Relaxed structures from a DFT study of P on Ge's site next to interstitial H in SiGe (F-43m)

They can include metastable forms and reference structures, such as a clean host or a free molecule. Learned potentials proposed many of the starting structures, and made any amorphous part.

A periodic cell (Ge127HPSi128), relaxed in HSE06:
257
Lattice="-11.1025 11.1025 11.1025 11.1025 -11.1025 11.1025 11.1025 11.1025 -11.1025" pbc="T T T"
Ge 8.327 8.328 -8.327
Si 9.715 6.939 -6.941
Si 6.94 9.715 -6.938
Si 9.714 12.489 -6.938
Ge 8.33 5.552 -5.55
Ge 11.105 8.324 -5.553
Ge 8.326 11.103 -5.552
Ge 5.567 8.33 -5.534
Si 4.168 4.166 -4.16
Si 9.715 4.17 -4.157
Si 12.499 6.93 -4.176
Si 9.716 9.713 -4.168
Si 6.937 12.491 -4.165
Si 6.964 6.938 -4.142
Ge 2.781 2.778 -2.772
Ge 8.33 2.777 -2.775
Ge 5.557 5.555 -2.772
Ge 11.121 5.553 -2.774
Ge 2.776 8.329 -2.775
Ge 13.876 8.308 -2.774
Ge 5.544 11.105 -2.782
Ge 8.366 8.327 -2.749
Ge 11.102 11.063 -2.749
Si 4.175 1.399 -1.384
Si 9.715 1.387 -1.388
Si 1.389 4.165 -1.386
Si 6.964 4.185 -1.389
Si 12.499 4.152 -1.397
Si 4.165 6.941 -1.385
Si 6.93 9.706 -1.406
Si 4.16 12.498 -1.389
Si 6.931 15.268 -1.389
Si 9.814 6.98 -1.347
Si 12.448 9.615 -1.347
Ge 8.275 11.154 -0.074
Ge 2.782 0.006 0
Ge 8.327 0 0.001
Ge 13.878 -0.002 0
Ge 19.425 0.004 -0.001
Ge 0 2.776 0
Ge 5.567 2.792 0.003
Ge 11.105 2.774 -0.003
Ge 16.648 2.781 0
Ge 2.776 5.552 0.002
Ge 8.366 5.578 0
Ge 13.876 5.552 -0.019
Ge 0.001 8.333 0.006
Ge 5.55 8.33 0.003
P 11.083 8.346 0.02
Ge 2.775 11.104 -0.003
Ge -0.001 13.878 -0.001
Ge 5.524 13.905 0.003
Ge 2.762 16.666 -0.002
Si 12.449 6.98 1.288
Si 4.164 -1.387 1.387
Si 9.709 -1.389 1.392
Si 15.266 -1.388 1.389
Si 20.812 -1.383 1.387
Si 1.387 1.386 1.388
Si 6.94 1.389 1.388
Si 12.49 1.386 1.387
Si 18.037 1.392 1.388
Si -1.388 4.163 1.389
Si 4.159 4.161 1.392
Si 9.716 4.159 1.386
Si 15.258 4.17 1.387
Si 1.387 6.937 1.392
Si 6.93 6.921 1.379
Si -1.388 9.719 1.392
Si 4.159 9.717 1.39
Si 1.388 12.491 1.387
Si 6.915 12.513 1.366
Si 4.144 15.285 1.388
Si 1.378 18.05 1.386
Si 9.311 10.118 1.791
Ge 11.102 5.578 2.736
Ge 13.851 8.327 2.736
H 8.423 11.006 2.679
Ge 2.775 -2.775 2.774
Ge 8.322 -2.777 2.779
Ge 13.884 -2.776 2.781
Ge -0.001 -0.001 2.775
Ge 5.551 0 2.776
Ge 11.101 0 2.775
Ge 16.653 0 2.776
Ge -2.777 2.776 2.776
Ge 2.772 2.771 2.778
Ge 8.326 2.775 2.776
Ge 13.877 2.777 2.772
Ge 0 5.545 2.781
Ge 5.544 5.545 2.778
Ge -2.776 8.328 2.775
Ge 2.775 8.324 2.777
Ge 8.275 8.252 2.827
Ge 0.001 11.106 2.78
Ge 5.557 11.098 2.771
Ge -2.776 13.878 2.776
Ge 2.775 13.877 2.774
Ge -0.001 16.654 2.774
Si 12.491 4.184 4.138
Si 15.244 6.938 4.138
Si 9.715 -4.164 4.164
Si 15.278 -4.16 4.174
Si 1.388 -1.389 4.162
Si 6.935 -1.388 4.167
Si 12.489 -1.388 4.162
Si 4.162 1.386 4.165
Si 9.714 1.389 4.162
Si 15.265 1.39 4.162
Si 1.384 4.151 4.174
Si 6.937 4.162 4.165
Si -1.388 6.94 4.162
Si 4.16 6.938 4.171
Si 9.723 6.921 4.172
Si 1.388 9.713 4.164
Si 6.915 9.693 4.187
Si -1.388 12.494 4.167
Si 4.166 12.485 4.158
Si -4.162 15.267 4.165
Si 1.387 15.263 4.16
Ge 13.874 0.003 5.546
Ge 11.099 2.792 5.535
Ge 16.652 2.777 5.55
Ge -2.779 5.555 5.547
Ge 13.874 5.555 5.545
Ge 8.331 11.098 5.546
Ge 5.557 13.872 5.545
Ge 2.782 16.646 5.542
Ge 8.327 -5.551 5.55
Ge 13.883 -5.548 5.553
Ge 5.545 -2.776 5.556
Ge 11.103 -2.775 5.551
Ge 2.775 -0.004 5.552
Ge 8.326 0 5.551
Ge -0.004 2.759 5.568
Ge 5.549 2.774 5.553
Ge 2.772 5.546 5.553
Ge 8.324 5.545 5.558
Ge -0.001 8.326 5.551
Ge 5.524 8.33 5.578
Ge 11.099 8.33 5.552
Ge -2.776 11.103 5.551
Ge 2.775 11.101 5.55
Ge -5.55 13.88 5.553
Ge 0 13.883 5.556
Si 6.942 -4.163 6.936
Si 12.491 -4.162 6.941
Si 4.156 -1.389 6.946
Si 9.715 -1.387 6.938
Si 15.261 -1.384 6.936
Si 6.937 1.386 6.94
Si 12.486 1.399 6.927
Si -1.392 4.168 6.936
Si 4.16 4.159 6.942
Si 9.71 4.161 6.944
Si 15.262 4.166 6.934
Si -4.175 6.942 6.927
Si 1.386 6.937 6.941
Si 6.931 6.938 6.942
Si 12.487 6.941 6.937
Si -6.937 9.718 6.944
Si -1.389 9.714 6.938
Si 9.711 9.717 6.943
Si -4.162 12.492 6.94
Si 1.387 12.487 6.936
Si 6.944 12.485 6.936
Si 4.169 15.26 6.933
Si 9.714 -6.92 6.958
Si 1.388 1.362 6.96
Si 4.144 9.715 6.958
Ge 8.327 -8.328 8.327
Ge 5.56 -5.558 8.32
Ge 11.103 -5.538 8.34
Ge 8.328 -2.775 8.327
Ge 5.549 -0.004 8.327
Ge 11.102 0.006 8.32
Ge -2.779 2.783 8.32
Ge 2.771 2.769 8.331
Ge 8.324 2.771 8.33
Ge 13.874 2.778 8.321
Ge 5.549 5.546 8.33
Ge -5.554 5.554 8.321
Ge -0.002 5.55 8.328
Ge 11.1 5.552 8.326
Ge -2.782 8.326 8.32
Ge 2.762 8.325 8.34
Ge 8.324 8.324 8.327
Ge -5.547 11.105 8.33
Ge -0.001 11.101 8.327
Ge 5.551 11.101 8.327
Ge 2.782 13.869 8.32
Si 9.715 -9.714 9.714
Si 6.941 -6.942 9.715
Si 4.175 -4.172 9.706
Si 9.715 -4.155 9.723
Si 6.94 -1.389 9.714
Si 12.489 -1.384 9.712
Si -1.38 1.396 9.696
Si 4.142 1.363 9.714
Si 9.714 1.386 9.715
Si 1.385 4.161 9.717
Si 6.927 4.151 9.718
Si 12.488 4.165 9.713
Si -6.941 6.941 9.713
Si -1.392 6.939 9.712
Si 4.161 6.937 9.716
Si 9.71 6.937 9.715
Si -9.713 9.719 9.715
Si -4.162 9.715 9.715
Si 1.378 9.713 9.723
Si 6.938 9.714 9.714
Si 4.165 12.487 9.715
Ge 8.328 -5.551 11.103
Ge 5.553 -2.779 11.099
Ge 2.749 -0.04 11.103
Ge 8.327 -0.001 11.103
Ge -0.004 2.776 11.106
Ge 5.534 2.759 11.106
Ge 8.32 5.545 11.102
Ge -2.778 5.551 11.099
Ge 2.774 5.55 11.104
Ge -5.552 8.327 11.102
Ge -0.007 8.325 11.109
Ge 5.55 8.326 11.103
Ge 11.096 8.333 11.101
Si 6.94 -4.164 12.489
Si 4.167 -1.39 12.489
Si 1.406 1.396 12.482
Si 6.937 1.386 12.491
Si -1.391 4.167 12.493
Si 4.165 4.168 12.494
Si 9.713 4.162 12.49
Si -4.164 6.939 12.489
Si 1.39 6.939 12.494
Si 6.94 6.94 12.49
Ge 5.549 -5.551 13.875
Ge 5.551 0.001 13.879
Ge 0.074 0.052 13.93
Ge -2.771 2.77 13.873
Ge 2.781 2.783 13.881
Ge -5.551 5.551 13.877
Ge 0.002 5.551 13.88
Ge 5.555 5.555 13.881
Si 6.937 -6.938 15.264
Si 1.406 -1.396 15.274
Si 6.937 -1.388 15.265
Si -1.367 1.411 15.289
Si 4.165 1.389 15.267
Si -4.158 4.16 15.26
Si 1.388 4.166 15.274
Si -6.937 6.94 15.263
Ge 5.534 -2.773 16.638
Ge 2.782 0.003 16.661
Ge -0.004 2.803 16.681
Si 1.388 1.396 18.044
Ge 2.774 -2.774 19.428
Ge 0.002 0.002 19.429

A periodic cell (Ge127HPSi128), relaxed in DD-r2SCAN (7.7% exact exchange):
257
Lattice="-11.0769 11.0769 11.0769 11.0769 -11.0769 11.0769 11.0769 11.0769 -11.0769" pbc="T T T"
Ge 8.308 8.308 -8.308
Ge 11.076 11.076 -8.308
Si 6.924 9.692 -6.922
Si 9.692 12.459 -6.922
Ge 8.311 5.538 -5.538
Ge 5.554 8.31 -5.523
Ge 11.08 8.304 -5.541
Ge 8.307 11.077 -5.539
Si 4.158 4.156 -4.151
Si 12.47 6.914 -4.166
Si 9.694 9.69 -4.159
Si 6.922 12.462 -4.156
Si 9.693 4.16 -4.148
Si 6.947 6.921 -4.134
Ge 2.775 2.771 -2.766
Ge 8.311 2.769 -2.77
Ge 5.544 5.541 -2.766
Ge 11.094 5.539 -2.769
Ge 2.77 8.309 -2.769
Ge 13.845 8.289 -2.769
Ge 5.531 11.079 -2.776
Ge 8.345 8.307 -2.745
Ge 11.077 11.039 -2.745
Si 4.166 1.394 -1.382
Si 12.47 4.142 -1.394
Si 1.386 4.155 -1.383
Si 6.947 4.173 -1.387
Si 4.156 6.925 -1.382
Si 6.915 9.684 -1.404
Si 4.151 12.468 -1.386
Si 6.916 15.233 -1.386
Si 9.786 6.961 -1.346
Si 12.423 9.598 -1.346
Ge 8.257 11.127 -0.075
Ge 2.775 0.005 -0.001
Ge 8.308 -0.001 0.001
Ge 13.846 -0.002 0
Ge 19.381 0.003 -0.002
Ge 0.001 2.769 0
Ge 5.554 2.785 0.003
Ge 11.08 2.766 -0.004
Ge 16.61 2.774 -0.001
Ge 2.77 5.539 0.002
Ge 13.845 5.539 -0.018
Ge 8.345 5.563 0
Ge 0.002 8.313 0.006
Ge 5.539 8.31 0.003
P 11.059 8.325 0.017
Ge 2.769 11.078 -0.003
Ge 0 13.846 -0.001
Ge 5.511 13.873 0.001
Ge 2.757 16.627 -0.002
Si 12.423 6.961 1.29
Si 4.155 -1.384 1.384
Si 9.688 -1.386 1.389
Si 15.232 -1.386 1.385
Si 20.765 -1.381 1.384
Si 1.384 1.382 1.384
Si 6.924 1.385 1.385
Si 12.462 1.382 1.384
Si 17.997 1.387 1.384
Si 9.694 4.148 1.382
Si -1.384 4.152 1.385
Si 4.149 4.15 1.388
Si 15.224 4.16 1.383
Si 1.384 6.92 1.388
Si 6.915 6.904 1.377
Si -1.384 9.696 1.389
Si 4.15 9.694 1.387
Si 1.385 12.461 1.383
Si 6.899 12.485 1.361
Si -1.386 15.229 1.384
Si 4.135 15.249 1.384
Si 1.376 18.008 1.383
Si 9.304 10.08 1.773
Ge 11.077 5.562 2.731
Ge 13.821 8.307 2.731
H 8.42 10.964 2.657
Ge 2.769 -2.769 2.767
Ge 8.304 -2.771 2.773
Ge 13.852 -2.77 2.774
Ge 5.538 0 2.769
Ge 11.076 -0.001 2.768
Ge 16.615 0 2.769
Ge -2.77 2.769 2.769
Ge 2.766 2.764 2.771
Ge 8.307 2.768 2.77
Ge 13.846 2.769 2.765
Ge 0 5.532 2.774
Ge 5.531 5.531 2.771
Ge 8.257 8.232 2.82
Ge -2.769 8.308 2.768
Ge 2.769 8.304 2.771
Ge 0.001 11.08 2.773
Ge 5.544 11.071 2.764
Ge -2.769 13.845 2.769
Ge 2.769 13.845 2.768
Ge -0.001 16.615 2.767
Si 12.463 4.173 4.129
Si 15.211 6.921 4.129
Si 4.157 12.455 4.148
Si 9.693 -4.155 4.154
Si 15.243 -4.151 4.164
Si 1.385 -1.386 4.152
Si 6.92 -1.385 4.157
Si 12.461 -1.385 4.152
Si 4.153 1.382 4.155
Si 9.692 1.385 4.152
Si 15.23 1.386 4.152
Si 1.381 4.141 4.164
Si 6.922 4.151 4.155
Si -1.384 6.923 4.152
Si 4.151 6.921 4.161
Si 9.7 6.904 4.162
Si 1.385 9.691 4.154
Si 6.899 9.669 4.178
Si -1.385 12.464 4.157
Si -4.152 15.231 4.155
Si 1.384 15.228 4.151
Si -1.384 17.999 4.152
Ge 8.309 -5.539 5.537
Ge 13.852 -5.536 5.54
Ge 5.534 -2.77 5.543
Ge 11.078 -2.77 5.538
Ge 2.769 -0.004 5.539
Ge 8.307 0 5.538
Ge 13.843 0.002 5.533
Ge 5.537 2.767 5.54
Ge 11.074 2.785 5.523
Ge 16.614 2.77 5.536
Ge -2.772 5.541 5.533
Ge 2.766 5.532 5.54
Ge 8.305 5.531 5.546
Ge 13.842 5.542 5.532
Ge 0 8.306 5.538
Ge 11.074 8.31 5.538
Ge -2.769 11.077 5.538
Ge 2.769 11.075 5.537
Ge 8.312 11.071 5.533
Ge -5.537 13.847 5.54
Ge 5.545 13.839 5.532
Ge 0 13.85 5.543
Ge 2.776 16.608 5.53
Ge -0.003 2.753 5.554
Ge 5.511 8.309 5.566
Si 9.693 -6.905 6.941
Si 6.926 -4.154 6.92
Si 12.463 -4.153 6.925
Si 4.147 -1.386 6.929
Si 9.693 -1.384 6.922
Si 15.226 -1.382 6.92
Si 1.386 1.36 6.943
Si 6.921 1.382 6.923
Si 12.458 1.394 6.911
Si 4.151 4.149 6.926
Si -1.388 4.158 6.92
Si 9.689 4.15 6.927
Si 15.228 4.156 6.918
Si -4.164 6.926 6.911
Si 1.383 6.921 6.925
Si 6.916 6.921 6.926
Si 12.459 6.925 6.92
Si -6.92 9.695 6.927
Si -1.386 9.691 6.922
Si 4.135 9.691 6.941
Si 9.69 9.694 6.926
Si -4.152 12.462 6.923
Si 1.384 12.458 6.92
Si 6.929 12.455 6.92
Si 4.16 15.224 6.916
Ge 8.309 -8.309 8.307
Ge 5.547 -5.546 8.3
Ge 11.078 -5.527 8.32
Ge 8.309 -2.769 8.307
Ge 5.538 -0.004 8.307
Ge 11.077 0.005 8.301
Ge -2.772 2.776 8.3
Ge 2.766 2.763 8.311
Ge 8.305 2.764 8.311
Ge 13.843 2.771 8.302
Ge -5.54 5.541 8.302
Ge -0.002 5.537 8.308
Ge 5.536 5.532 8.311
Ge 11.075 5.539 8.306
Ge -8.308 8.309 8.306
Ge -2.775 8.307 8.301
Ge 2.757 8.306 8.32
Ge 8.306 8.304 8.307
Ge -5.534 11.079 8.311
Ge -0.001 11.074 8.307
Ge 5.539 11.075 8.307
Ge 2.776 13.837 8.3
Si 9.693 -9.692 9.691
Si 6.926 -6.926 9.692
Si 4.165 -4.163 9.683
Si 9.694 -4.146 9.701
Si 6.925 -1.386 9.692
Si 12.461 -1.381 9.69
Si -1.377 1.392 9.673
Si 4.134 1.36 9.69
Si 9.692 1.382 9.693
Si 6.913 4.141 9.695
Si 1.382 4.151 9.694
Si 12.46 4.155 9.69
Si -6.925 6.924 9.69
Si -1.389 6.923 9.69
Si 4.152 6.921 9.694
Si 9.688 6.92 9.692
Si -9.69 9.696 9.692
Si -4.152 9.691 9.693
Si 1.376 9.69 9.701
Si 6.923 9.691 9.691
Si -1.384 12.459 9.692
Si 4.156 12.458 9.692
Ge 8.309 -5.539 11.077
Ge 5.541 -2.773 11.073
Ge 2.745 -0.038 11.077
Ge 8.308 -0.001 11.077
Ge -0.003 2.768 11.08
Ge 5.522 2.753 11.08
Ge -2.771 5.538 11.074
Ge 2.768 5.537 11.078
Ge 8.302 5.532 11.076
Ge -5.539 8.307 11.076
Ge -0.006 8.305 11.083
Ge 5.538 8.306 11.077
Ge 11.071 8.313 11.075
Si 6.925 -4.155 12.46
Si 4.159 -1.387 12.459
Si 1.403 1.392 12.454
Si 6.922 1.383 12.462
Si -1.387 4.157 12.464
Si 4.157 4.158 12.465
Si -4.154 6.922 12.46
Si 1.387 6.923 12.465
Si 6.925 6.923 12.461
Ge 5.538 -5.539 13.842
Ge 5.539 0 13.847
Ge -2.764 2.763 13.841
Ge 2.776 2.776 13.848
Ge -5.538 5.538 13.845
Ge 0.003 5.538 13.847
Ge 5.543 5.541 13.848
Ge 0.075 0.05 13.897
Si 6.921 -6.923 15.229
Si 1.403 -1.393 15.238
Si 6.922 -1.385 15.229
Si 4.156 1.385 15.232
Si -4.148 4.15 15.225
Si 1.386 4.156 15.238
Si -6.921 6.923 15.228
Si -1.362 1.408 15.255
Ge 5.522 -2.767 16.6
Ge 2.776 0.002 16.623
Ge -0.002 2.796 16.642
Si 1.386 1.391 18.003
Ge 0.003 0.001 19.384

A periodic cell (Ge127HPSi128), relaxed in r2SCAN:
257
Lattice="-11.0934 11.0934 11.0934 11.0934 -11.0934 11.0934 11.0934 11.0934 -11.0934" pbc="T T T"
Ge 8.32 8.32 -8.32
Ge 11.092 11.092 -8.32
Si 6.934 9.706 -6.932
Si 9.706 12.478 -6.932
Ge 8.323 5.546 -5.546
Ge 5.562 8.323 -5.53
Ge 11.096 8.316 -5.549
Ge 8.319 11.094 -5.547
Si 4.164 4.162 -4.157
Si 9.707 4.166 -4.153
Si 12.488 6.924 -4.171
Si 9.708 9.704 -4.165
Si 6.931 12.481 -4.162
Si 6.957 6.931 -4.14
Ge 2.778 2.775 -2.77
Ge 8.323 2.774 -2.773
Ge 5.551 5.55 -2.77
Ge 11.11 5.548 -2.772
Ge 2.773 8.321 -2.773
Ge 13.865 8.302 -2.772
Ge 5.538 11.095 -2.781
Ge 8.357 8.32 -2.749
Ge 11.092 11.055 -2.749
Si 4.171 1.397 -1.383
Si 12.488 4.148 -1.395
Si 1.387 4.161 -1.385
Si 6.957 4.179 -1.389
Si 4.162 6.935 -1.384
Si 6.924 9.699 -1.406
Si 4.156 12.487 -1.388
Si 6.925 15.256 -1.388
Si 9.8 6.972 -1.347
Si 12.44 9.612 -1.347
Ge 8.269 11.143 -0.076
Ge 2.779 0.005 0
Ge 8.32 -0.001 0.001
Ge 13.866 -0.002 0
Ge 19.409 0.003 -0.001
Ge 0 2.773 0
Ge 5.561 2.789 0.003
Ge 11.096 2.77 -0.003
Ge 16.634 2.778 0
Ge 2.773 5.547 0.002
Ge 13.864 5.548 -0.017
Ge 8.357 5.571 0
Ge 0.001 8.326 0.006
Ge 5.546 8.322 0.003
P 11.073 8.339 0.019
Ge 2.773 11.094 -0.003
Ge -0.001 13.866 -0.001
Ge 5.519 13.893 0.002
Ge 2.761 16.652 -0.001
Si 12.44 6.972 1.293
Si 4.16 -1.386 1.386
Si 9.702 -1.388 1.391
Si 15.254 -1.388 1.388
Si 20.795 -1.383 1.386
Si 1.385 1.384 1.387
Si 6.934 1.387 1.387
Si 12.48 1.385 1.386
Si 18.023 1.389 1.387
Si -1.387 4.158 1.388
Si 4.154 4.156 1.39
Si 9.708 4.154 1.385
Si 15.246 4.166 1.386
Si 1.386 6.93 1.391
Si 6.924 6.914 1.379
Si -1.387 9.711 1.391
Si 4.156 9.709 1.389
Si 1.387 12.48 1.386
Si 6.909 12.503 1.364
Si -1.388 15.252 1.386
Si 4.141 15.271 1.386
Si 1.378 18.035 1.385
Si 9.322 10.09 1.771
Ge 11.092 5.571 2.736
Ge 13.841 8.32 2.736
H 8.436 10.976 2.657
Ge 2.773 -2.774 2.772
Ge 8.316 -2.775 2.777
Ge 13.872 -2.774 2.779
Ge 5.546 0 2.774
Ge 11.092 -0.001 2.773
Ge 16.639 0 2.774
Ge -2.774 2.773 2.774
Ge 2.769 2.768 2.776
Ge 8.318 2.772 2.774
Ge 13.866 2.774 2.77
Ge -0.001 5.54 2.779
Ge 5.538 5.539 2.776
Ge 8.269 8.244 2.824
Ge -2.774 8.32 2.773
Ge 2.773 8.317 2.775
Ge 0.001 11.097 2.777
Ge 5.551 11.088 2.769
Ge -2.774 13.866 2.774
Ge 2.773 13.865 2.772
Ge -0.001 16.639 2.772
Si 12.481 4.179 4.136
Si 15.233 6.931 4.136
Si 9.707 -4.161 4.16
Si 15.265 -4.157 4.17
Si 1.387 -1.388 4.159
Si 6.929 -1.387 4.163
Si 12.479 -1.387 4.158
Si 4.159 1.384 4.161
Si 9.706 1.387 4.159
Si 15.252 1.388 4.158
Si 1.383 4.148 4.171
Si 6.931 4.158 4.161
Si 18.024 4.16 4.158
Si -1.387 6.933 4.158
Si 4.156 6.932 4.167
Si 9.713 6.914 4.168
Si 1.387 9.705 4.16
Si 6.909 9.683 4.183
Si -1.387 12.483 4.163
Si 4.162 12.474 4.154
Si -4.159 15.253 4.162
Si 1.386 15.25 4.157
Si -1.386 18.025 4.159
Ge 8.32 -5.547 5.546
Ge 13.872 -5.544 5.549
Ge 11.094 -2.774 5.547
Ge 2.773 -0.004 5.547
Ge 8.319 0 5.546
Ge 13.862 0.002 5.542
Ge 5.544 2.771 5.548
Ge 11.09 2.789 5.531
Ge 16.638 2.774 5.545
Ge -2.777 5.55 5.542
Ge 2.769 5.541 5.549
Ge 13.862 5.55 5.541
Ge -0.001 8.319 5.547
Ge 11.09 8.322 5.546
Ge -2.774 11.093 5.547
Ge 2.773 11.092 5.546
Ge 8.324 11.088 5.541
Ge -5.546 13.868 5.548
Ge 5.552 13.86 5.541
Ge 2.78 16.633 5.538
Ge 5.541 -2.774 5.552
Ge -0.004 2.757 5.563
Ge 8.317 5.539 5.555
Ge 5.519 8.321 5.573
Ge 0 13.871 5.552
Si 6.936 -4.16 6.931
Si 12.481 -4.159 6.935
Si 4.153 -1.388 6.94
Si 9.707 -1.386 6.932
Si 15.248 -1.384 6.93
Si 6.931 1.384 6.934
Si 12.476 1.397 6.921
Si -1.391 4.164 6.93
Si 4.157 4.155 6.936
Si 9.702 4.156 6.938
Si 15.25 4.162 6.929
Si -4.171 6.936 6.921
Si 1.384 6.931 6.935
Si 6.925 6.932 6.936
Si 12.477 6.935 6.931
Si -6.931 9.71 6.938
Si -1.388 9.705 6.932
Si 9.704 9.709 6.936
Si -4.159 12.481 6.934
Si 1.386 12.477 6.931
Si 6.939 12.474 6.93
Si 4.166 15.246 6.927
Si 9.706 -6.916 6.952
Si 1.388 1.362 6.953
Si 4.141 9.706 6.952
Ge 8.321 -8.321 8.32
Ge 5.554 -5.554 8.313
Ge 11.094 -5.535 8.332
Ge 8.321 -2.774 8.32
Ge 5.545 -0.004 8.32
Ge 11.093 0.005 8.314
Ge -2.777 2.781 8.313
Ge 2.769 2.767 8.324
Ge 8.317 2.768 8.324
Ge 13.862 2.775 8.314
Ge -5.549 5.549 8.314
Ge -0.002 5.545 8.321
Ge 5.544 5.541 8.323
Ge 11.091 5.547 8.319
Ge -8.321 8.321 8.319
Ge -2.779 8.319 8.314
Ge 2.761 8.318 8.332
Ge 8.318 8.317 8.32
Ge -5.542 11.095 8.324
Ge -0.001 11.091 8.32
Ge 5.547 11.092 8.32
Ge 2.78 13.858 8.313
Si 9.707 -9.707 9.706
Si 6.936 -6.936 9.707
Si 4.171 -4.169 9.698
Si 9.707 -4.152 9.715
Si 6.934 -1.388 9.706
Si 12.479 -1.383 9.704
Si -1.38 1.394 9.687
Si 4.14 1.362 9.705
Si 9.706 1.385 9.707
Si 6.922 4.148 9.71
Si 1.384 4.157 9.709
Si 12.478 4.161 9.705
Si -6.936 6.934 9.705
Si -1.391 6.933 9.704
Si 4.158 6.931 9.708
Si 9.702 6.93 9.707
Si -9.705 9.71 9.707
Si -4.159 9.706 9.707
Si 1.378 9.705 9.715
Si 6.932 9.705 9.706
Si -1.386 12.478 9.706
Si 4.162 12.477 9.707
Ge 8.321 -5.547 11.094
Ge 5.548 -2.777 11.09
Ge 2.748 -0.038 11.094
Ge 8.32 -0.001 11.094
Ge -0.003 2.772 11.096
Ge 5.53 2.757 11.096
Ge -2.775 5.546 11.09
Ge 2.772 5.545 11.095
Ge 8.314 5.54 11.093
Ge -5.547 8.32 11.093
Ge -0.007 8.318 11.1
Ge 5.546 8.319 11.094
Ge 11.087 8.326 11.092
Si 6.934 -4.161 12.479
Si 4.164 -1.389 12.478
Si 1.406 1.394 12.473
Si 6.932 1.385 12.48
Si -1.39 4.163 12.482
Si 4.163 4.164 12.484
Si -4.161 6.932 12.479
Si 1.389 6.933 12.484
Si 6.934 6.934 12.48
Ge 5.545 -5.547 13.863
Ge 5.547 0 13.867
Ge 0.075 0.05 13.917
Ge -2.769 2.767 13.862
Ge 2.78 2.781 13.869
Ge -5.547 5.546 13.866
Ge 0.002 5.546 13.868
Ge 5.551 5.55 13.869
Si -4.155 4.156 15.248
Si 1.405 -1.395 15.261
Si 6.932 -1.387 15.252
Si -1.364 1.41 15.277
Si 4.161 1.387 15.255
Si 1.387 4.163 15.261
Si -6.931 6.933 15.25
Ge 5.53 -2.771 16.624
Ge 2.78 0.002 16.648
Ge -0.002 2.8 16.667
Si 1.387 1.393 18.03
Ge 0.002 0.001 19.413
